Relaxed point defects in ZnCdS2 (Pmn21)

Each is one defect in a periodic cell, named by the atoms that it adds and removes. Nearby atoms may have rearranged, and its site needn't be the most stable one. Unless it was free, the lattice is the bulk crystal's, which may come from another functional.

One S vacancy (Cd12S23Zn12, charge +2), relaxed in r2SCAN+rVV10:
47
Lattice="0 6.9576 -6.4295 0 6.9576 6.4295 11.8043 0 0" pbc="T T T"
S -0.001 7.339 -4.08
S 3.931 7.358 -4.114
S 7.873 7.359 -4.114
Cd 0 9.777 -3.821
Zn 5.903 6.385 -3.253
Cd 3.967 9.73 -3.303
Cd 7.837 9.73 -3.302
Zn 1.99 6.409 -3.225
Zn 9.814 6.408 -3.224
S 1.978 6.552 -0.884
S 5.901 6.558 -0.911
S 9.827 6.554 -0.883
S 3.864 9.662 -0.769
S 7.939 9.663 -0.768
S 3.977 2.761 -0.731
S 7.827 2.76 -0.73
S 11.803 2.784 -0.654
Cd 5.901 11.025 -0.112
Zn -0.001 0.547 0.003
Zn 3.976 0.579 -0.019
Zn 7.826 0.578 -0.018
Cd 2.046 4.149 -0.034
Cd 9.756 4.15 -0.035
Cd 5.902 4.205 -0.019
Zn 3.967 7.488 0.038
Zn 7.837 7.488 0.037
Zn 0.002 6.987 0.126
Cd 2.344 11.356 0.1
Cd 9.46 11.357 0.1
S 3.945 7.388 2.346
S 7.859 7.388 2.345
S -0.001 7.385 2.354
S 5.902 11.161 2.418
S 2 4.222 2.523
S 5.902 4.215 2.499
S 9.804 4.222 2.522
S 1.948 11.146 2.52
S 9.856 11.145 2.52
Zn 1.995 6.432 3.199
Zn 5.903 6.407 3.22
Zn 9.809 6.431 3.2
Cd 0 9.75 3.237
Cd 3.973 9.761 3.185
Cd 7.83 9.761 3.186
S 1.962 6.599 5.526
S 9.84 6.6 5.528
S 5.9 6.49 5.553

One S vacancy (Cd12S23Zn12, charge -2), relaxed in r2SCAN+rVV10:
47
Lattice="0 6.9576 -6.4295 0 6.9576 6.4295 11.8043 0 0" pbc="T T T"
S 0.003 7.34 -4.187
S 3.926 7.413 -4.1
S 7.885 7.415 -4.098
Zn 1.927 6.356 -3.265
Zn 5.906 6.428 -3.265
Zn 9.882 6.352 -3.269
Cd 3.833 9.802 -3.192
Cd 7.968 9.803 -3.179
Cd 11.774 9.509 -2.362
S 2.012 6.414 -0.903
S 9.774 6.395 -0.907
S 5.899 6.628 -0.908
S 0.001 2.735 -0.78
S 3.968 2.793 -0.676
S 7.823 2.786 -0.69
S 3.717 9.822 -0.653
S 8.095 9.826 -0.642
Zn 11.783 7.686 -0.494
Zn 0.007 0.506 -0.072
Zn 3.879 7.581 -0.07
Zn 7.92 7.583 -0.076
Cd 5.905 10.997 -0.066
Cd 1.377 11.164 -0.119
Cd 10.462 11.175 -0.106
Zn 3.951 0.561 -0.025
Zn 7.857 0.559 -0.024
Cd 5.899 4.255 -0.004
Cd 1.913 4.087 0.11
Cd 9.875 4.068 0.101
S 11.803 7.445 2.079
S 3.939 7.365 2.291
S 7.864 7.359 2.287
S 2.019 11.125 2.433
S 9.799 11.118 2.432
S 5.902 4.162 2.541
S 5.905 11.154 2.491
S 1.763 4.118 2.631
S 10.033 4.123 2.623
Zn 1.899 6.401 3.111
Zn 9.904 6.405 3.114
Cd 0.01 9.763 3.123
Zn 5.902 6.393 3.197
Cd 3.927 9.742 3.214
Cd 7.883 9.737 3.201
S 2.027 6.631 5.44
S 9.783 6.632 5.443
S 5.902 6.485 5.55

One S vacancy (Cd12S23Zn12, charge +1, atomic moments summing to 0.4 μB), relaxed in r2SCAN+rVV10:
47
Lattice="0 6.9576 -6.4295 0 6.9576 6.4295 11.8043 0 0" pbc="T T T"
S 0 7.405 -4.061
S 3.937 7.388 -4.095
S 7.869 7.39 -4.096
Cd 11.802 9.823 -3.506
Zn 1.983 6.382 -3.274
Zn 9.823 6.382 -3.274
Zn 5.904 6.404 -3.229
Cd 3.96 9.745 -3.213
Cd 7.842 9.746 -3.208
S 1.979 6.546 -0.909
S 9.828 6.547 -0.908
S 5.904 6.565 -0.884
S 7.848 2.733 -0.751
S 3.957 2.734 -0.748
S 3.791 9.758 -0.688
S 8.011 9.76 -0.683
S -0.001 2.804 -0.645
Cd 1.652 11.053 -0.138
Cd 5.899 11.061 -0.061
Cd 10.151 11.054 -0.138
Zn 3.95 0.529 -0.009
Zn 7.851 0.528 -0.01
Zn -0.001 0.572 -0.008
Cd 2.046 4.149 -0.015
Cd 9.756 4.15 -0.018
Cd 5.903 4.167 -0.035
Zn 3.955 7.553 0.003
Zn 7.853 7.554 0.003
Zn 0.002 7.052 0.098
S -0.001 7.422 2.342
S 3.942 7.394 2.332
S 7.862 7.394 2.332
S 1.936 11.151 2.406
S 9.868 11.152 2.406
S 2 4.246 2.537
S 5.901 4.201 2.496
S 9.801 4.247 2.534
S 5.902 11.171 2.469
Cd 3.928 9.786 3.148
Cd 7.876 9.786 3.145
Zn 5.902 6.407 3.211
Zn 1.986 6.465 3.237
Zn 9.817 6.465 3.238
Cd 0 9.815 3.265
S 5.9 6.5 5.546
S 1.947 6.532 5.566
S 9.855 6.531 5.568

One Cd vacancy (Cd11S24Zn12, charge -1, atomic moments summing to 0.7 μB), relaxed in r2SCAN+rVV10:
47
Lattice="0 6.9576 -6.4295 0 6.9576 6.4295 11.8043 0 0" pbc="T T T"
S 3.916 7.396 -4.085
S 7.881 7.395 -4.087
S 0 7.524 -4.065
Zn 1.861 6.453 -3.253
Zn 9.939 6.452 -3.265
Cd 3.801 9.796 -3.25
Cd 8.005 9.799 -3.266
Zn 5.898 6.434 -3.231
S 0.001 9.686 -1.029
S 1.961 6.49 -0.882
S 5.902 6.523 -0.877
S 9.847 6.499 -0.896
S 11.793 2.718 -0.762
S 3.899 2.768 -0.689
S 7.899 2.765 -0.7
S 3.93 9.711 -0.711
S 7.879 9.713 -0.726
Zn 0.005 7.622 -0.076
Cd 1.84 11.049 -0.093
Cd 9.957 11.062 -0.116
Zn 3.905 0.538 -0.003
Zn 7.896 0.539 -0.003
Cd 5.902 4.139 -0.022
Zn 3.906 7.494 -0.029
Zn 7.902 7.496 -0.036
Cd 5.904 11.108 -0.025
Zn 11.802 0.532 0.079
Cd 1.884 4.135 0.076
Cd 9.897 4.149 0.076
S 3.927 7.374 2.334
S 7.875 7.379 2.327
S 11.803 7.436 2.283
S 1.975 11.186 2.449
S 9.829 11.185 2.432
S 5.899 4.168 2.526
S 5.898 11.161 2.512
S 1.767 4.168 2.579
S 10.038 4.17 2.567
Zn 1.93 6.371 3.179
Zn 5.903 6.397 3.195
Zn 9.867 6.366 3.169
Cd 3.898 9.769 3.198
Cd 7.903 9.773 3.187
Cd 11.801 9.804 3.161
S 1.959 6.519 5.54
S 9.84 6.526 5.532
S 5.902 6.539 5.55

One interstitial S atom (Cd12S25Zn12, charge -2), relaxed in r2SCAN+rVV10:
49
Lattice="0 6.9576 -6.4295 0 6.9576 6.4295 11.8043 0 0" pbc="T T T"
S 9.832 8.638 -4.819
S 3.936 7.349 -4.115
S 0.401 7.126 -3.988
S 7.466 7.116 -3.99
Zn 9.837 6.666 -3.416
Cd 7.99 9.675 -3.363
Cd 11.679 9.682 -3.365
Cd 3.937 9.719 -3.261
Zn 2.206 6.179 -3.141
Zn 5.663 6.165 -3.146
S 9.837 6.508 -0.995
S 0.027 2.789 -0.85
S 7.848 2.788 -0.855
S 2.017 6.46 -0.824
S 5.856 6.456 -0.829
S 0.01 9.687 -0.812
S 7.866 9.687 -0.809
S 3.938 9.652 -0.73
S 3.937 2.666 -0.646
Cd 9.841 11.128 -0.194
Zn 7.902 7.482 -0.095
Zn 11.774 7.483 -0.094
Cd 1.964 11.099 -0.082
Cd 5.913 11.1 -0.079
Zn 3.936 0.413 -0.038
Cd 1.964 4.088 0.004
Cd 5.914 4.086 0.004
Zn 3.94 7.463 0.044
Cd 9.836 4.124 0.079
Zn 7.986 0.651 0.189
Zn 11.69 0.653 0.191
S 0.063 7.529 2.26
S 7.82 7.525 2.261
S 9.84 11.306 2.345
S 3.939 7.187 2.359
S 2.132 10.998 2.444
S 5.735 10.984 2.445
S 1.921 4.137 2.523
S 5.951 4.14 2.523
S 9.837 4.604 2.562
Cd 7.899 9.921 3.078
Cd 11.779 9.922 3.082
Zn 1.887 6.353 3.214
Zn 5.993 6.356 3.213
Zn 9.847 6.722 3.193
Cd 3.928 9.488 3.274
S 1.918 6.521 5.536
S 5.955 6.521 5.536
S 9.84 6.571 5.505

One interstitial S atom (Cd12S25Zn12, charge -1, atomic moments summing to 0.7 μB), loosely relaxed in r2SCAN+rVV10:
49
Lattice="0 6.9576 -6.4295 0 6.9576 6.4295 11.8043 0 0" pbc="T T T"
S 9.797 8.372 -4.441
S 0.512 7.282 -4.152
S 7.334 7.308 -4.18
S 3.938 7.363 -4.124
Zn 9.897 6.47 -3.274
Cd 3.934 9.735 -3.276
Cd 7.922 9.74 -3.301
Cd 11.733 9.716 -3.317
Zn 2.204 6.229 -3.14
Zn 5.672 6.229 -3.136
S 9.845 6.482 -0.938
S 7.892 2.759 -0.78
S 11.785 2.758 -0.762
S 1.992 6.46 -0.843
S 5.89 6.461 -0.844
S 0.002 9.697 -0.776
S 7.87 9.699 -0.766
S 3.934 2.681 -0.694
S 3.937 9.661 -0.749
Cd 9.841 11.153 -0.18
Zn 7.899 7.499 -0.072
Zn 11.79 7.501 -0.071
Cd 1.97 11.089 -0.065
Cd 5.898 11.092 -0.063
Zn 3.94 0.454 -0.041
Zn 0.032 0.557 0.03
Zn 7.834 0.56 0.013
Cd 1.961 4.079 -0.012
Cd 5.912 4.074 -0.022
Zn 3.941 7.47 -0.014
Cd 9.834 4.133 0.106
S 3.935 7.27 2.298
S 0.054 7.508 2.277
S 7.837 7.495 2.278
S 9.839 11.269 2.373
S 1.94 4.167 2.496
S 5.92 4.176 2.486
S 2.065 11.048 2.467
S 5.806 11.051 2.468
S 9.842 4.513 2.577
Zn 5.941 6.382 3.149
Cd 7.9 9.868 3.142
Zn 1.931 6.376 3.156
Zn 9.856 6.656 3.193
Cd 3.934 9.573 3.221
Cd 11.775 9.873 3.159
S 1.978 6.49 5.476
S 5.891 6.486 5.465
S 9.839 6.597 5.524

One interstitial Cd atom (Cd13S24Zn12, charge +2), relaxed in r2SCAN+rVV10:
49
Lattice="0 6.9576 -6.4295 0 6.9576 6.4295 11.8043 0 0" pbc="T T T"
S 3.938 7.398 -4.091
S 7.886 7.414 -4.114
S 11.793 7.416 -4.115
S 1.947 4.211 -3.883
S 5.932 4.207 -3.879
S 9.84 4.195 -3.857
Zn 2.051 6.383 -3.174
Zn 5.823 6.38 -3.174
Zn 9.838 6.369 -3.184
Cd 3.934 9.77 -3.225
Cd 0.12 9.833 -3.088
Cd 7.745 9.825 -3.085
S 1.96 6.52 -0.866
S 5.921 6.519 -0.866
S 9.843 6.739 -0.9
S 3.938 2.744 -0.725
S 7.935 2.725 -0.666
S 11.743 2.726 -0.669
S 3.938 9.673 -0.719
S 0.019 9.746 -0.622
S 7.856 9.744 -0.621
Cd 9.841 4.439 -0.169
Zn 0.17 0.412 -0.1
Zn 7.704 0.41 -0.103
Zn 3.941 0.571 0.012
Cd 1.974 4.132 -0.039
Cd 5.899 4.133 -0.036
Zn 0.064 7.544 0.037
Zn 3.941 7.485 -0.006
Zn 7.819 7.543 0.038
Cd 2.031 11.088 0.036
Cd 5.845 11.084 0.039
Cd 9.838 11.104 0.055
Cd 9.838 1.834 1.105
S 3.938 7.408 2.32
S 7.877 7.35 2.363
S 0.005 7.356 2.361
S 9.834 4.135 2.464
S 1.994 4.217 2.469
S 5.877 4.214 2.471
Zn 2.006 6.407 3.171
Zn 5.87 6.405 3.17
Zn 9.847 6.425 3.203
Cd 0.004 9.729 3.192
Cd 7.877 9.724 3.195
Cd 3.938 9.77 3.184
S 2.062 6.467 5.512
S 5.813 6.462 5.51
S 9.839 6.509 5.563

One interstitial Zn atom (Cd12S24Zn13, charge +2), relaxed in r2SCAN+rVV10:
49
Lattice="0 6.9576 -6.4295 0 6.9576 6.4295 11.8043 0 0" pbc="T T T"
S 7.869 7.301 -4.127
S 3.94 7.36 -4.125
S 11.799 7.36 -4.123
Zn 1.967 6.387 -3.262
Cd 0.129 9.685 -3.269
Cd 3.811 9.685 -3.267
Zn 5.88 6.382 -3.241
Zn 9.858 6.383 -3.238
Cd 7.872 9.549 -3.136
S 1.967 6.55 -0.936
S 5.911 6.531 -0.896
S 9.825 6.532 -0.894
S 3.878 2.71 -0.75
S 3.948 9.715 -0.779
S 11.786 9.714 -0.781
S 0.057 2.709 -0.749
S 7.871 2.78 -0.656
S 7.868 9.763 -0.684
Cd 5.792 4.125 -0.168
Cd 9.949 4.125 -0.169
Cd 1.968 4.194 -0.094
Zn 0.011 7.516 -0.075
Zn 3.923 7.516 -0.075
Zn 7.866 7.559 -0.091
Cd 1.964 11.093 -0.079
Zn 0.03 0.521 -0.017
Zn 3.905 0.521 -0.018
Zn 7.87 0.551 -0.025
Cd 5.861 11.132 -0.038
Cd 9.873 11.131 -0.037
Zn 7.874 5.194 1.959
S 0.05 7.41 2.268
S 3.886 7.411 2.267
S 7.87 7.433 2.322
S 1.97 4.236 2.433
S 1.968 11.175 2.43
S 5.91 4.236 2.47
S 9.835 4.233 2.47
S 5.865 11.144 2.478
S 9.878 11.146 2.479
Zn 1.969 6.422 3.204
Cd 0.052 9.765 3.163
Cd 3.884 9.766 3.162
Zn 5.725 6.526 3.283
Zn 10.016 6.524 3.284
Cd 7.872 9.946 3.275
S 1.967 6.51 5.52
S 9.84 6.549 5.558
S 5.899 6.55 5.558

S in place of one Cd atom (Cd11S25Zn12, charge +2), loosely relaxed in r2SCAN+rVV10:
48
Lattice="0 6.9576 -6.4295 0 6.9576 6.4295 11.8043 0 0" pbc="T T T"
S 0 7.257 -4.058
S 3.92 7.331 -4.103
S 7.877 7.337 -4.105
Zn 1.951 6.336 -3.265
Zn 9.846 6.344 -3.27
S 0.007 10.105 -3.264
Zn 5.901 6.361 -3.24
Cd 3.983 9.662 -3.231
Cd 7.835 9.676 -3.244
S 0.002 9.857 -1.183
S 1.99 6.49 -0.895
S 5.9 6.55 -0.899
S 9.808 6.494 -0.901
S 11.802 2.715 -0.681
S 3.932 2.758 -0.671
S 7.871 2.758 -0.672
S 3.904 9.696 -0.729
S 7.897 9.696 -0.738
Cd 1.945 4.115 -0.062
Cd 9.855 4.122 -0.061
Cd 5.902 4.187 -0.056
Zn 11.8 7.307 -0.121
Cd 2.037 11.201 -0.068
Cd 9.761 11.199 -0.074
Zn 3.956 0.545 0
Zn 7.848 0.544 -0.002
Zn 3.949 7.495 -0.006
Zn 7.852 7.497 -0.008
Cd 5.904 11.079 -0.015
Zn 11.801 0.518 0.104
S 11.798 7.499 2.211
S 3.926 7.311 2.329
S 7.869 7.316 2.326
S 1.992 11.092 2.43
S 9.808 11.098 2.424
S 5.898 4.171 2.489
S 5.903 11.11 2.506
S 1.763 4.25 2.638
S 10.028 4.258 2.623
Zn 1.906 6.629 3.239
Zn 9.884 6.611 3.234
Cd 3.945 9.711 3.212
Cd 7.86 9.713 3.212
Cd 11.798 9.839 3.233
Zn 5.9 6.364 3.25
S 1.95 6.596 5.54
S 9.851 6.593 5.538
S 5.901 6.508 5.567

S in place of one Cd atom (Cd11S25Zn12, charge +1, atomic moments summing to 0.7 μB), loosely relaxed in r2SCAN+rVV10:
48
Lattice="0 6.9576 -6.4295 0 6.9576 6.4295 11.8043 0 0" pbc="T T T"
S 0 7.331 -4.077
S 3.922 7.338 -4.11
S 7.874 7.342 -4.111
Zn 1.926 6.375 -3.265
Zn 9.873 6.38 -3.273
Cd 7.852 9.694 -3.26
Zn 5.9 6.381 -3.243
Cd 3.96 9.679 -3.241
S 0.018 10.294 -3.068
S 1.986 6.484 -0.895
S 5.901 6.531 -0.899
S 9.818 6.498 -0.907
S 0.023 9.759 -0.929
S 3.933 2.745 -0.689
S 7.866 2.741 -0.7
S 11.797 2.703 -0.71
S 3.913 9.693 -0.727
S 7.896 9.692 -0.742
Cd 1.936 4.105 -0.06
Cd 9.854 4.118 -0.071
Zn 0.002 7.413 -0.127
Zn 3.945 0.531 -0.012
Zn 7.852 0.529 -0.013
Cd 5.904 4.163 -0.047
Zn 3.943 7.489 -0.014
Zn 7.86 7.492 -0.016
Cd 5.909 11.074 -0.035
Cd 2.021 11.173 -0.024
Cd 9.799 11.159 -0.045
Zn 11.793 0.51 0.079
S 11.798 7.433 2.231
S 3.935 7.354 2.322
S 7.855 7.361 2.32
S 5.892 4.179 2.491
S 9.865 4.256 2.528
S 1.979 11.113 2.474
S 5.899 11.135 2.489
S 9.822 11.117 2.458
S 1.911 4.238 2.571
Zn 5.898 6.385 3.217
Zn 1.939 6.529 3.208
Zn 9.847 6.516 3.201
Cd 3.945 9.736 3.204
Cd 7.858 9.741 3.196
Cd 11.798 9.78 3.205
S 5.898 6.502 5.546
S 1.952 6.56 5.528
S 9.839 6.551 5.524

Cd in place of one S atom (Cd13S23Zn12, charge +4), loosely relaxed in r2SCAN+rVV10:
48
Lattice="0 6.9576 -6.4295 0 6.9576 6.4295 11.8043 0 0" pbc="T T T"
S 0.001 7.336 -4.186
S 4.021 7.36 -4.229
S 7.786 7.359 -4.227
Cd 0.002 9.767 -3.762
Zn 2.121 6.495 -3.427
Zn 9.689 6.498 -3.42
Zn 5.903 6.304 -3.307
Cd 4.033 9.69 -3.325
Cd 7.774 9.689 -3.321
Cd 0.006 5.042 -2.208
S 1.942 6.478 -1
S 5.904 6.5 -0.985
S 9.868 6.479 -0.996
S 4.001 2.714 -0.832
S 7.806 2.713 -0.833
S 0 2.806 -0.813
S 3.834 9.609 -0.808
S 7.974 9.612 -0.804
Cd 5.904 10.964 -0.197
Zn 0.002 0.493 -0.118
Zn 4.027 0.542 -0.128
Zn 7.778 0.542 -0.126
Cd 5.904 4.155 -0.075
Cd 2.146 4.038 0.042
Cd 9.659 4.042 0.041
Zn 4.043 7.47 -0.011
Zn 7.772 7.469 -0.014
Cd 2.318 11.328 -0.006
Cd 9.492 11.33 -0.003
Zn 0.005 7.019 0.082
S 0 7.114 2.304
S 3.941 7.349 2.269
S 7.867 7.349 2.268
S 5.899 11.115 2.326
S 5.905 4.2 2.424
S 1.895 11.109 2.45
S 2.03 4.138 2.537
S 9.778 4.135 2.537
S 9.903 11.112 2.454
Cd 11.794 9.422 2.937
Cd 3.981 9.725 3.104
Cd 7.814 9.724 3.103
Zn 2.073 6.346 3.171
Zn 9.733 6.341 3.173
Zn 5.904 6.377 3.151
S 5.903 6.412 5.463
S 1.98 6.594 5.473
S 9.827 6.595 5.475

Cd in place of one S atom (Cd13S23Zn12, charge -2), loosely relaxed in r2SCAN+rVV10:
48
Lattice="0 6.9576 -6.4295 0 6.9576 6.4295 11.8043 0 0" pbc="T T T"
S 0.057 7.363 -4.197
S 7.885 7.362 -4.087
S 3.971 7.407 -4.033
S 2.129 4.221 -3.728
Zn 9.917 6.323 -3.319
Zn 5.928 6.386 -3.21
Cd 7.88 9.729 -3.192
Zn 2.019 6.422 -3.097
Cd 3.835 9.784 -3.136
Cd 11.544 9.723 -2.776
S 11.729 2.864 -0.955
S 9.881 6.546 -0.956
S 5.946 6.594 -0.87
S 2.077 6.304 -0.792
S 7.774 2.748 -0.736
S 7.987 9.789 -0.664
S 4.069 2.759 -0.627
S 3.702 9.735 -0.621
Cd 10.34 11.022 -0.434
Cd 1.007 9.582 -0.279
Zn 11.695 0.744 -0.168
Cd 9.768 4.167 -0.137
Zn 7.794 0.546 0.005
Cd 1.955 3.933 0.031
Zn 3.924 7.52 -0.013
Zn 7.946 7.561 -0.049
Cd 5.832 10.984 -0.041
Zn 4.01 0.562 0.059
Cd 5.938 4.258 0.072
Zn 0.075 7.332 0.085
Cd 0.921 12.106 0.588
S 3.918 7.336 2.337
S 7.813 7.381 2.302
S 9.827 11.111 2.319
S 9.74 4.178 2.352
S 1.816 4.084 2.546
S 11.726 7.164 2.453
S 5.918 11.147 2.495
S 5.862 4.167 2.594
Cd 0.069 9.683 2.829
Zn 1.954 6.28 3.228
Zn 9.717 6.317 3.222
Zn 5.877 6.397 3.222
Cd 7.927 9.767 3.169
Cd 4.021 9.679 3.271
S 9.717 6.62 5.519
S 2.039 6.866 5.471
S 5.88 6.448 5.571

Cd in place of one S atom (Cd13S23Zn12, charge -4), relaxed in r2SCAN+rVV10:
48
Lattice="0 6.9576 -6.4295 0 6.9576 6.4295 11.8043 0 0" pbc="T T T"
S 0.047 7.447 -4.205
S 3.96 7.441 -4.019
S 7.858 7.529 -4
S 5.834 4.298 -3.778
S 9.852 4.314 -3.656
Zn 1.912 6.344 -3.313
Cd 0.363 10.06 -3.276
Zn 5.945 6.503 -3.128
Zn 9.881 6.589 -3.116
Cd 4.153 9.822 -3.139
Cd 8.813 9.611 -2.586
S 0.005 2.651 -1.09
Cd 11.059 9.279 -1.007
S 2.06 6.348 -0.948
S 7.685 2.717 -0.76
S 9.676 6.379 -0.785
S 5.881 6.532 -0.777
S 3.565 9.701 -0.691
Cd 1.207 11.123 -0.652
S 4.056 2.738 -0.645
Cd 9.836 3.929 -0.293
S 7.493 9.793 -0.294
Cd 1.882 3.951 -0.234
Zn 0.03 0.587 -0.1
Zn 3.886 7.516 -0.015
Zn 3.995 0.55 0.077
Zn 7.803 0.591 0.094
Zn 0.138 7.283 0.134
Zn 7.846 7.545 0.097
Cd 5.433 11.087 0.149
Cd 9.737 11.302 0.137
Cd 5.931 4.205 0.255
Cd 11.746 9.756 1.721
S 2.395 4.337 2.218
S 9.976 4.266 2.204
S 2.015 11.175 2.274
S 7.896 7.381 2.447
S 4.068 7.466 2.353
S 0.114 7.225 2.505
S 6.265 4.109 2.739
Cd 7.859 9.823 3.106
Zn 9.882 6.313 3.219
Zn 2.134 6.414 3.241
Zn 5.949 6.325 3.274
Cd 3.824 9.827 3.275
S 9.738 6.688 5.544
S 5.886 6.454 5.638
S 2.1 6.595 5.552

Cd in place of one S atom (Cd13S23Zn12, charge +1, atomic moments summing to 0.5 μB), loosely relaxed in r2SCAN+rVV10:
48
Lattice="0 6.9576 -6.4295 0 6.9576 6.4295 11.8043 0 0" pbc="T T T"
S 0.003 7.213 -4.215
S 3.936 7.407 -4.078
S 7.876 7.408 -4.082
S 2.013 4.187 -3.822
S 9.802 4.179 -3.832
Cd 11.791 9.659 -3.743
Zn 1.992 6.419 -3.229
Zn 5.907 6.418 -3.226
Zn 9.818 6.412 -3.237
Cd 3.911 9.775 -3.203
Cd 7.89 9.775 -3.2
Cd 0.018 9.493 -0.989
S 1.997 6.526 -0.881
S 9.797 6.518 -0.889
S 5.902 6.6 -0.886
S 4.015 2.75 -0.711
S 7.779 2.743 -0.723
S 11.802 2.783 -0.684
S 3.764 9.79 -0.671
S 8.034 9.791 -0.668
Zn 0.004 0.539 -0.116
Cd 2.052 4.109 -0.071
Cd 9.74 4.102 -0.084
Cd 5.898 11.046 -0.079
Zn 3.976 0.561 0.014
Zn 7.828 0.557 0.009
Cd 5.901 4.24 0.033
Zn 3.955 7.584 0.004
Zn 7.85 7.582 0.002
Zn 11.794 6.984 0.094
Cd 1.821 11.297 0.124
Cd 9.987 11.285 0.112
S 3.952 7.38 2.324
S 7.851 7.378 2.323
S 11.803 7.4 2.333
S 1.96 4.219 2.467
S 9.83 4.226 2.455
S 5.904 11.191 2.45
S 5.9 4.193 2.553
Zn 1.997 6.416 3.183
Zn 5.901 6.401 3.228
Zn 9.806 6.419 3.187
Cd 4.012 9.74 3.199
Cd 7.798 9.739 3.187
Cd 0.007 9.786 3.21
S 2.004 6.604 5.503
S 9.806 6.6 5.506
S 5.899 6.499 5.565

Cd in place of one S atom (Cd13S23Zn12, charge +3, atomic moments summing to 0.6 μB), relaxed in r2SCAN+rVV10:
48
Lattice="0 6.9576 -6.4295 0 6.9576 6.4295 11.8043 0 0" pbc="T T T"
S 3.999 7.34 -4.221
S 7.816 7.337 -4.223
S 0.003 7.304 -4.148
Zn 2.11 6.446 -3.361
Zn 9.705 6.444 -3.355
Cd 4.018 9.686 -3.35
Cd 7.786 9.683 -3.355
Zn 5.908 6.317 -3.304
Cd 0.008 5.033 -2.149
S 5.907 6.5 -0.98
S 2.058 6.565 -0.942
S 9.765 6.562 -0.939
S 0 2.69 -0.752
S 3.976 2.725 -0.818
S 7.826 2.728 -0.817
S 3.897 9.625 -0.835
S 7.914 9.619 -0.839
Cd 5.907 11.01 -0.18
Zn 0.003 0.439 -0.067
Zn 3.989 0.545 -0.12
Zn 7.815 0.547 -0.122
Cd 5.899 4.156 -0.089
Cd 2.098 4.091 -0.016
Cd 9.708 4.089 -0.018
Zn 0.012 6.972 0.027
Zn 4.051 7.486 0.002
Zn 7.766 7.48 0.001
Cd 2.344 11.303 -0.029
Cd 9.448 11.309 -0.027
S 0 7.145 2.267
S 3.959 7.357 2.29
S 7.847 7.358 2.29
S 5.897 11.119 2.345
S 5.903 4.2 2.415
S 1.913 11.087 2.407
S 9.879 11.089 2.41
S 2.025 4.144 2.501
S 9.779 4.144 2.499
Cd 0 2.791 2.566
Cd 11.793 9.447 3
Zn 2.06 6.353 3.148
Zn 9.745 6.351 3.149
Cd 3.969 9.733 3.11
Cd 7.823 9.733 3.111
Zn 5.904 6.372 3.169
S 5.903 6.455 5.484
S 1.975 6.565 5.456
S 9.832 6.568 5.457

Cd in place of one S atom (Cd13S23Zn12, charge -1, atomic moments summing to 0.5 μB), relaxed in r2SCAN+rVV10:
48
Lattice="0 6.9576 -6.4295 0 6.9576 6.4295 11.8043 0 0" pbc="T T T"
S 0.044 7.221 -4.225
S 3.94 7.394 -4.05
S 7.883 7.381 -4.087
S 2.069 4.144 -3.806
Zn 9.859 6.314 -3.301
Zn 5.917 6.404 -3.225
Cd 7.888 9.749 -3.184
Zn 2.031 6.341 -3.119
Cd 3.851 9.768 -3.135
Cd 11.628 9.577 -3.045
S 9.833 6.525 -0.943
S 5.944 6.597 -0.882
S 11.737 2.879 -0.757
S 2.07 6.323 -0.811
S 4.063 2.762 -0.664
S 7.796 2.754 -0.703
S 8.033 9.804 -0.653
Cd 0.992 9.589 -0.615
S 3.685 9.739 -0.61
Cd 10.29 11.059 -0.201
Zn 11.688 0.702 -0.144
Zn 0.038 7.334 -0.055
Zn 7.808 0.544 0.001
Zn 3.994 0.569 0.041
Cd 9.741 4.183 -0.019
Zn 3.944 7.52 -0.018
Zn 7.918 7.578 -0.025
Cd 5.847 10.997 -0.045
Cd 2.018 3.977 0.082
Cd 5.929 4.256 0.058
Cd 0.986 12.03 0.493
S 3.938 7.332 2.325
S 11.761 7.331 2.334
S 7.825 7.361 2.315
S 9.796 11.081 2.424
S 9.817 4.201 2.484
S 5.905 11.158 2.488
S 1.849 4.139 2.577
S 5.87 4.155 2.585
Cd 0.008 9.746 3.132
Zn 1.942 6.359 3.182
Zn 5.881 6.377 3.234
Zn 9.795 6.407 3.211
Cd 4.015 9.676 3.239
Cd 7.858 9.734 3.201
S 2.009 6.871 5.449
S 9.741 6.602 5.517
S 5.88 6.458 5.576

Cd in place of one S atom (Cd13S23Zn12, charge -3, atomic moments summing to 0.5 μB), relaxed in r2SCAN+rVV10:
48
Lattice="0 6.9576 -6.4295 0 6.9576 6.4295 11.8043 0 0" pbc="T T T"
S 0.056 7.517 -4.167
S 3.966 7.431 -4.041
S 7.875 7.485 -4.009
S 5.852 4.279 -3.802
S 9.847 4.315 -3.62
Zn 1.912 6.383 -3.311
Cd 0.328 10.136 -3.257
Cd 4.171 9.824 -3.212
Zn 5.939 6.485 -3.134
Zn 9.915 6.602 -3.137
Cd 8.828 9.559 -2.666
S 0.022 2.637 -1.097
Cd 11.033 9.364 -0.967
S 1.959 6.46 -0.931
S 9.718 6.404 -0.783
S 5.887 6.504 -0.786
S 7.743 2.698 -0.702
S 4.016 2.753 -0.683
S 3.693 9.67 -0.732
Cd 1.424 10.969 -0.634
S 7.471 9.77 -0.416
Cd 9.883 3.932 -0.263
Cd 1.87 4.02 -0.262
Zn 0.055 0.589 -0.072
Zn 3.967 0.559 0.045
Zn 3.892 7.487 -0.009
Zn 7.841 0.544 0.082
Zn 7.841 7.549 0.107
Cd 5.478 11.15 0.132
Cd 5.918 4.17 0.23
Zn 11.783 7.208 0.187
Cd 9.51 11.235 0.267
Cd 11.735 9.79 1.755
S 2.366 4.34 2.208
S 9.965 4.309 2.221
S 4.055 7.459 2.348
S 2.008 11.212 2.264
S 7.909 7.411 2.445
S 0.1 7.275 2.509
S 6.276 4.12 2.704
Zn 5.952 6.325 3.241
Zn 2.128 6.416 3.24
Cd 3.817 9.832 3.233
Cd 7.844 9.814 3.199
Zn 9.873 6.349 3.255
S 2.072 6.529 5.561
S 5.892 6.495 5.606
S 9.792 6.558 5.596
